Relaxed structures: amorphous Al60Hf31Ta9 oxide

A learned potential made each cell by melting and quenching, and DFT then relaxed it at 0 K.

A cell of the glass, with its volume free (Al21Hf11O61Ta3), relaxed in r2SCAN+rVV10:
96
Lattice="10.2677 0 0 0 10.2677 0 0 0 10.2677" pbc="T T T"
O 2.547 2.825 0.014
O 5.366 3.359 0.026
O 8.721 9.7 0.034
O 0.036 1.72 0.067
Al 7.181 0.321 0.166
O 2.044 5.709 0.189
O 5.187 6.152 0.315
O 8.513 4.677 0.374
Al 4.103 2.163 0.45
Al 1.289 7.363 0.806
O 7.424 7.361 1.018
Al 5.45 4.662 1.15
O 3.106 7.648 1.142
O 10.123 6.435 1.314
O 0.961 9.034 1.421
Hf 9.85 0.285 1.61
O 7.834 1.225 1.585
Al 2.575 9.981 1.614
O 3.98 0.995 1.74
Hf 8.528 5.724 2.214
O 1.427 0.98 2.34
O 6.721 4.665 2.417
Al 6.993 8.316 2.445
O 4.346 4.225 2.466
Al 3.744 7.581 2.834
O 6.25 9.879 2.837
O 8.666 9.393 2.869
O 5.478 7.34 3.122
O 3.43 9.292 3.106
O 5.833 2.054 3.157
Al 4.618 0.416 3.326
O 9.467 1.537 3.351
Ta 7.578 0.998 3.555
O 1.592 3.655 3.59
Al 3.08 4.542 3.635
O 9.257 4.631 3.564
O 7.86 7.182 3.586
O 2.895 6.308 3.782
Ta 5.921 3.78 3.944
Ta 1.156 1.585 4.163
O 3.031 1.411 4.543
O 0.512 7.232 4.453
Al 0.26 4.336 4.651
Al 6.336 7.045 4.706
Hf 9.32 8.422 4.723
O 7.368 2.717 4.872
O 4.257 3.923 4.934
O 5.313 0.436 5.019
O 0.618 10.191 4.984
O 7.996 10.201 5.153
O 6.353 5.325 5.299
Al 1.95 6.714 5.429
O 0.357 2.721 5.525
O 5.356 8.12 5.741
O 7.74 7.514 5.912
O 1.16 5.146 5.971
Hf 4.053 1.293 6.34
O 8.988 4.456 6.321
O 3.577 6.335 6.285
O 2.287 8.325 6.356
Hf 6.559 9.664 6.471
Al 7.849 2.758 6.645
Al 1.119 9.641 6.649
O 9.892 8.549 6.682
Al 3.969 8.021 6.908
Hf 4.667 4.902 7.036
Hf 7.735 5.813 7.016
O 2.323 0.681 7.099
O 6.594 1.405 7.102
Al 0.296 3.769 7.113
O 4.5 2.928 7.38
O 4.598 9.783 7.401
O 9.264 2.493 7.746
O 6.857 3.895 7.709
O 1.73 3.098 7.947
O 5.943 6.289 7.872
O 7.306 8.926 8.202
O 0.385 10.193 8.291
Al 5.87 2.454 8.578
Hf 9.375 8.712 8.63
O 3.533 5.137 8.663
O 8.381 6.656 8.786
O 4.136 7.899 8.841
O 0.135 4.573 8.911
Hf 1.659 1.341 8.978
O 4.674 1.252 9.273
Al 2.069 4.287 9.326
Al 4.332 9.758 9.253
O 0.442 7.456 9.428
O 7.301 1.803 9.496
Hf 6.42 7.483 9.544
Hf 8.926 2.942 9.665
Al 9.721 5.933 9.843
Al 3.564 6.508 9.918
O 2.727 10.144 10.018
O 5.834 9.387 10.264

A cell of the glass, with its volume free (Al21Hf11O61Ta3), relaxed in r2SCAN+rVV10:
96
Lattice="10.395 0 0 0 10.395 0 0 0 10.395" pbc="T T T"
O 3.722 1.329 0.082
Al 0.272 0.845 0.158
O 8.266 6.23 0.254
O 0.751 7.513 0.463
O 0.088 5.004 0.688
O 5.639 9.789 0.718
O 5.484 4.853 0.914
O 1.681 9.963 0.858
O 2.954 5.722 0.982
Ta 3.916 10.185 1.108
O 0.933 2.287 1.157
Al 7.168 9.015 1.243
Hf 4.435 6.872 1.259
O 9.518 0.256 1.508
O 7.256 2.563 1.458
Al 1.36 5.831 1.569
O 6.406 7.421 1.603
O 8.783 8.154 1.925
Al 7.913 6.579 2.035
Hf 0.266 8.845 2.055
Al 6.284 3.92 2.154
O 3.648 8.493 2.334
O 4.165 0.682 2.689
Hf 8.36 1.298 2.731
Al 1.003 2.817 2.829
O 1.178 7.114 2.839
O 7.067 10.025 2.816
O 1.296 4.547 2.919
O 7.468 5.047 2.87
O 4.84 3.566 3.214
O 4.468 6.404 3.457
O 9.843 2.396 3.592
Al 4.044 2.027 3.69
O 0.592 9.618 3.818
O 2.309 2.316 3.986
Al 3.899 7.996 4.002
O 9.503 5.868 4.154
O 7.388 2.905 4.346
Al 4.317 4.905 4.318
O 7.671 7.701 4.255
Al 8.333 4.534 4.435
Hf 1.138 5.928 4.416
O 8.456 0.389 4.591
Ta 7.058 9.388 4.747
O 5.105 8.967 4.866
O 2.464 7.921 5.111
O 4.815 1.681 5.218
O 2.804 5.057 5.219
Al 1.473 9.508 5.264
O 2.817 0.212 5.625
Al 2.156 1.912 5.72
Al 6.077 2.832 5.65
Hf 9.043 1.906 5.771
O 5.126 4.343 5.805
O 9.485 3.864 5.886
O 7.596 5.46 5.893
Hf 8.83 7.044 5.873
O 0.57 1.344 6.17
O 0.446 6.669 6.169
O 6.431 0.189 6.316
O 8.068 8.786 6.428
Ta 4.508 10.179 6.642
O 0.764 9.165 6.835
O 7.347 2.728 6.87
O 2.726 3.046 6.881
Al 3.658 4.627 6.921
Al 1.967 7.468 6.928
O 8.954 0.724 7.437
O 3.478 6.391 7.399
Hf 8.279 4.401 7.534
Al 0.239 0.262 7.711
O 3.103 8.836 7.693
O 5.556 8.843 7.825
O 4.371 1.059 7.863
O 8.415 6.555 8.092
Hf 7.363 10.037 8.183
Al 4.353 7.651 8.443
O 4.429 4.004 8.497
O 1.173 7.151 8.511
O 9.909 4.449 8.678
O 1.509 0.96 8.825
Hf 3.066 2.397 8.901
O 7.157 3.955 9.275
O 5.616 6.5 9.255
O 6.941 1.072 9.368
Hf 1.675 8.857 9.436
O 10.233 9.783 9.363
O 1.879 3.747 9.5
Al 7.293 7.069 9.454
Al 5.567 4.698 9.578
Hf 10.051 6.26 9.551
O 7.579 8.744 9.796
O 9.457 2.209 9.974
Al 7.699 2.426 10.07
O 3.653 8.211 10.114
Al 0.328 3.489 10.182

A cell of the glass, with its volume free (Al22Hf11O65Ta4), relaxed in r2SCAN+rVV10:
102
Lattice="10.5081 0 0 0 10.5081 0 0 0 10.5081" pbc="T T T"
O 10.107 0.034 0.07
Al 0.561 4.191 0.22
Hf 5.852 3.385 0.833
Ta 4.489 0.422 0.953
O 10.461 7.316 0.962
Hf 3.691 7.825 0.997
O 8.409 8.885 1.011
O 6.254 0.09 1.377
Al 7.029 6.339 1.435
O 7.657 3.166 1.502
O 5.983 7.761 1.527
O 1.885 8.935 1.502
O 10.304 4.509 1.735
Hf 10.355 9.368 1.77
O 2.877 0.838 1.887
O 5.825 5.122 1.86
Al 6.978 9.154 1.964
O 4.872 2.164 2.097
O 3.429 6.345 2.218
O 1.929 3.116 2.308
Al 10.131 6.264 2.328
O 4.189 9.194 2.57
O 8.284 6.426 2.709
O 8.82 0.839 2.769
Al 8.472 2.556 2.902
Al 2.443 9.878 3.001
Al 4.66 5.548 3.134
O 10.236 7.876 3.333
Ta 3.308 2.357 3.355
Al 0.757 3.966 3.354
O 0.735 10.337 3.369
O 0.898 5.699 3.55
O 7.534 9.256 3.632
O 4.568 3.932 3.791
O 9.584 3.543 4.039
O 3.158 0.602 4.186
O 7.146 2.2 4.194
Al 4.279 8.285 4.162
Al 7.937 0.426 4.294
O 2.489 8.419 4.305
O 5.148 6.733 4.38
Hf 8.511 7.636 4.499
O 2.072 3.386 4.703
Hf 1.039 7.123 4.961
Al 0.299 10.458 5.068
O 7.163 4.809 5.198
O 9.405 0.961 5.32
Ta 5.921 3.222 5.352
Al 8.945 4.498 5.446
O 9.584 6.135 5.403
O 4.757 9.407 5.41
O 4.251 2.252 5.461
O 10.152 8.806 5.583
O 2.699 6.008 5.736
O 7.209 0.025 5.913
O 7.123 7.681 5.91
Al 6.042 6.168 6.091
O 1.532 0.398 6.176
Hf 3.473 0.392 6.248
O 4.922 4.653 6.278
Ta 2.897 4.037 6.42
O 6.649 2.454 6.954
O 1.117 4.131 6.994
O 1.102 7.453 7.029
Hf 6.072 9.24 6.956
Hf 8.503 1.232 7.107
O 8.98 3.692 7.084
O 5.08 7.27 7.278
Hf 3.038 7.149 7.453
Al 10.466 8.749 7.502
O 5.111 0.459 7.605
O 3.356 9.201 7.551
O 3.261 2.606 7.727
O 6.898 5.785 7.721
O 9.067 9.853 7.657
Al 0.071 3.417 8.146
O 3.171 5.257 8.125
O 10.158 1.71 8.216
O 0.991 9.788 8.517
Al 5.983 1.68 8.56
Hf 7.914 4.575 8.827
O 7.456 0.719 8.902
O 6.751 8.501 8.877
Al 6.068 6.855 8.967
O 9.81 7.831 8.969
Al 2.656 9.569 9.13
Al 0.662 0.81 9.374
O 6.574 3.26 9.391
O 9.821 4.442 9.443
Al 3.056 2.441 9.499
O 2.316 7.791 9.55
Hf 8.441 9.475 9.552
O 2.459 0.767 9.704
O 1.248 2.892 9.714
Al 3.291 5.315 9.852
Al 0.664 7.125 9.916
O 4.849 1.642 10.005
O 4.57 6.564 9.974
O 7.268 5.958 10.215
O 1.579 5.567 10.294
O 4.148 9.464 10.275
O 3.813 3.793 10.451

A cell of the glass, with its volume free (Al21Hf11O61Ta3), relaxed in r2SCAN+rVV10:
96
Lattice="10.4228 0 0 0 10.4228 0 0 0 10.4228" pbc="T T T"
Al 5.136 1.718 0.031
Al 9.409 0.46 0.1
O 7.077 7.312 0.12
O 3.069 8.225 0.314
O 7.934 9.885 0.295
O 3.634 0.415 0.421
O 4.762 5.551 0.403
O 1.099 1.817 0.497
O 8.658 4.101 0.596
Hf 2.859 6.267 0.686
O 1.469 4.645 0.898
O 9.626 7.549 0.921
O 5.999 1.211 1.526
Al 6.725 10.015 1.495
Hf 6.015 6.699 1.635
O 5.504 8.789 1.647
O 9.555 0.84 1.807
Hf 3.548 9.435 1.89
O 10.416 3.303 2.288
Ta 1.017 1.507 2.436
O 1.464 6.611 2.359
O 4.059 6.741 2.394
O 1.612 10.128 2.415
O 6.628 4.855 2.498
Al 0.946 4.867 2.663
Hf 8.435 3.927 2.795
Hf 9.704 7.387 2.798
O 2.583 2.342 2.883
O 7.603 7.406 3.052
O 7.294 10.11 3.238
O 9.721 5.394 3.281
O 4.352 0.207 3.397
Al 8.984 0.469 3.462
O 7.935 2.098 3.541
Hf 5.908 1.463 3.599
O 9.894 9.266 3.557
O 2.917 8.611 3.702
O 2.218 4.686 3.925
O 4.902 3.182 4.015
Al 5.915 4.627 4.133
Hf 2.962 6.622 4.101
Al 1.207 9.21 4.103
O 0.082 1.307 4.199
Al 3.113 3.191 4.334
Al 7.098 8.612 4.288
O 0.921 7.434 4.637
O 4.815 5.791 4.71
O 7.466 4.409 4.902
O 5.521 8.325 4.989
Hf 3.974 9.681 5.251
O 5.622 0.739 5.428
O 1.929 10.221 5.353
O 8.15 8.941 5.565
O 2.555 2.385 5.718
Al 1.103 1.413 5.818
O 3.417 7.533 6.002
Al 5.154 6.838 6.16
Al 0.446 6.89 6.232
O 9.263 6.206 6.293
O 0.074 3.102 6.464
Al 7.9 5.105 6.482
O 6.843 6.585 6.746
Al 8.605 7.893 6.822
O 1.56 5.698 6.879
O 0.139 0.592 7.116
O 10.364 8.309 7.102
O 7.531 1.062 7.244
O 4.206 10.216 7.165
O 4.406 5.627 7.328
Ta 5.657 1.17 7.361
O 5.091 2.893 7.471
Hf 9.202 1.996 7.594
Al 0.891 4.215 7.609
O 8.128 3.818 7.734
Al 2.941 6.659 7.692
Al 0.818 9.527 8.115
O 2.253 8.258 8.212
O 5.042 7.926 8.48
O 8.085 7.99 8.472
O 2.133 0.255 8.751
O 1.38 2.998 8.838
Al 6.569 7.094 8.759
Hf 4.692 4.441 8.993
O 10.228 4.787 8.976
O 6.56 5.344 8.997
Hf 3.758 9.401 9.066
O 5.46 0.477 9.171
O 2.824 5.628 9.204
Al 7.592 4.015 9.499
O 9.277 2.002 9.609
O 10.1 9.588 9.552
Al 2.382 1.706 9.678
O 3.764 2.77 9.933
O 6.232 3.032 9.924
Al 8.69 8.351 10.091
Ta 0.132 3.613 10.389

A cell of the glass, with its volume free (Al21Hf11O61Ta3), relaxed in r2SCAN+rVV10:
96
Lattice="10.4177 0 0 0 10.4177 0 0 0 10.4177" pbc="T T T"
O 4.771 5.412 0.107
O 10.375 6.682 0.268
Al 9.751 0.91 0.419
O 3.855 2.632 0.441
O 1.188 1.024 0.516
Al 10.315 4.886 0.527
Hf 6.712 9.181 0.517
O 6.423 3.474 0.616
O 8.464 2.149 0.678
Hf 3.045 5.947 0.743
O 5.968 0.497 0.927
Al 9.16 7.769 1.011
Al 6.896 5.393 1.132
O 8.898 9.706 1.118
O 8.573 4.671 1.35
O 7.54 7.182 1.543
Al 6.612 1.923 1.595
O 3.117 10.272 1.789
O 0.451 4.059 1.954
Al 3.788 2.813 2.18
Al 1.558 0.817 2.309
O 10.091 1.199 2.299
O 3.224 4.489 2.303
O 3.389 7.186 2.339
O 5.763 8.656 2.308
O 5.913 5.656 2.646
O 9.888 8.059 2.622
Hf 9.112 3.106 2.662
O 5.344 2.544 2.832
Al 9.731 9.924 2.785
O 2.359 2.236 3.004
Ta 4.018 9.127 2.991
O 7.59 1.751 3.078
Al 6.59 7.238 3.211
Al 1.471 3.802 3.349
O 1.007 10.052 3.534
Hf 4.094 5.682 3.749
O 4.688 0.063 4.099
O 0.069 3.063 4.193
O 8.013 4.042 4.194
O 1.9 5.184 4.317
Al 9.418 7.959 4.295
O 8.816 9.704 4.291
O 7.936 7.032 4.446
O 5.207 7.493 4.39
Hf 6.518 2.731 4.545
O 2.95 8.687 4.607
O 5.017 4.165 4.949
Al 1.421 9.523 5.21
O 0.427 7.908 5.307
Al 8.885 0.455 5.617
Al 9.478 3.53 5.562
O 3.568 6.222 5.597
O 8.306 2.107 5.669
Al 4.283 0.356 5.783
Al 4.084 7.897 5.807
O 9.671 5.294 5.874
O 2.52 0.583 5.962
Al 8.13 6.156 6.018
O 5.612 1.54 6.135
Hf 1.477 6.214 6.09
O 0.113 0.12 6.231
O 4.685 9.32 6.75
O 0.228 2.886 6.821
Al 1.207 1.385 6.888
Hf 4.641 4.865 6.854
O 6.806 5.354 6.859
O 7.848 10.282 6.886
O 2.523 7.837 6.99
O 2.573 4.579 7.113
O 8.128 7.55 7.213
O 4.889 6.753 7.656
Ta 6.44 1.106 7.945
O 0.64 5.923 7.96
O 4.878 3.64 8.332
Ta 8.875 9.351 8.34
O 1.962 2.02 8.395
Hf 1.102 3.963 8.381
Hf 6.778 6.776 8.514
Hf 3.793 8.394 8.519
O 0.105 8.513 8.461
O 7.363 2.533 8.6
O 4.794 0.942 8.773
O 9.612 0.463 9.124
O 2.587 9.773 9.083
O 7.103 10.122 9.112
Al 0.852 7.15 9.171
O 9.76 3.932 9.524
O 7.312 5.316 9.713
O 2.539 7.256 9.726
O 5.494 8.102 9.718
O 8.221 8.056 9.739
Hf 2.922 1.06 9.836
Al 8.047 3.54 9.944
Al 4.984 3.724 10.023
O 1.695 4.732 10.226

A cell of the glass, with its volume free (Al21Hf11O61Ta3), relaxed in r2SCAN+rVV10:
96
Lattice="10.3465 0 0 0 10.3465 0 0 0 10.3465" pbc="T T T"
O 2.277 0.703 0.231
Hf 1.802 5.463 0.195
Al 8.895 6.995 0.26
O 7.713 0.375 0.389
O 10.15 5.628 0.616
O 1.581 3.378 0.723
O 2.101 7.791 0.736
Hf 8.741 1.995 0.81
O 5.346 3.482 0.917
O 9.718 8.536 1.046
O 5.61 7.462 1.363
Hf 6.213 9.542 1.398
O 8.432 3.81 1.691
O 3.19 5.575 1.779
Hf 5.186 5.448 1.867
O 10.078 1.216 1.983
Hf 1.527 1.896 2.202
O 8.379 6.564 2.243
Hf 0.906 8.438 2.298
Al 5.228 2.501 2.382
O 6.185 1.025 2.467
O 3.666 1.741 2.535
Ta 9.594 4.984 2.464
O 1.92 10.093 2.707
O 0.856 6.357 2.834
O 4.638 9.33 3.046
O 7.338 9.194 3.077
O 0.538 3.748 3.165
O 5.33 3.995 3.333
Al 3.457 0.251 3.412
Al 2.519 6.067 3.392
Al 8.29 7.822 3.461
O 8.106 1.928 3.753
O 4.744 6.284 3.839
O 9.897 8.454 3.846
Al 7.22 0.45 3.936
O 2.605 7.797 4.103
Al 4.473 7.965 4.105
O 1.762 1.904 4.227
O 2.785 4.642 4.334
O 8.832 4.632 4.46
Al 1.388 3.603 4.815
Al 4.511 4.64 4.915
Al 8.764 2.87 4.966
O 7.943 7.037 4.988
O 3.266 0.089 5.222
O 8.382 10.132 5.326
O 6.085 0.422 5.416
Al 9.774 9.152 5.461
Al 2.3 8.855 5.587
O 0.927 9.963 5.694
O 10.289 2.52 5.806
O 5.227 3.374 5.836
O 0.659 5.189 5.837
O 4.614 8.38 5.828
Al 1.567 1.357 5.943
Ta 9.18 5.963 5.92
Al 4.683 10.146 6.246
O 2.358 3.096 6.357
O 7.886 2.43 6.53
O 10.039 7.679 6.484
Al 7.494 0.564 6.641
O 3.868 5.657 6.554
O 2.329 7.85 7.006
Al 6.186 2.834 7.082
Hf 2.137 4.833 7.305
Al 4.192 7.279 7.252
O 8.456 5.113 7.359
O 1.273 1.256 7.721
O 8.738 0.186 7.845
O 6.195 1.141 7.811
O 6.008 7.086 7.757
O 3.934 10.132 7.845
Hf 9.731 2.196 7.92
Al 0.683 7.708 8.041
O 0.689 3.651 8.446
O 6.133 3.925 8.448
O 1.385 6.227 8.715
Al 4.941 0.71 8.941
Al 7.714 4.581 8.883
O 0.974 9.222 8.937
O 9.446 7.648 8.997
O 4.042 7.727 9.05
O 4.133 2.216 9.167
O 3.035 4.344 9.182
Hf 2.057 2.281 9.328
O 8.493 3.101 9.345
Al 4.768 3.856 9.606
Ta 5.926 7.18 9.602
Hf 9.254 9.629 9.596
O 10.101 1.261 9.768
Hf 2.769 9.216 9.785
O 7.558 5.921 9.972
O 5.028 5.572 10.138
O 7.349 8.428 10.18
O 4.833 10 10.33
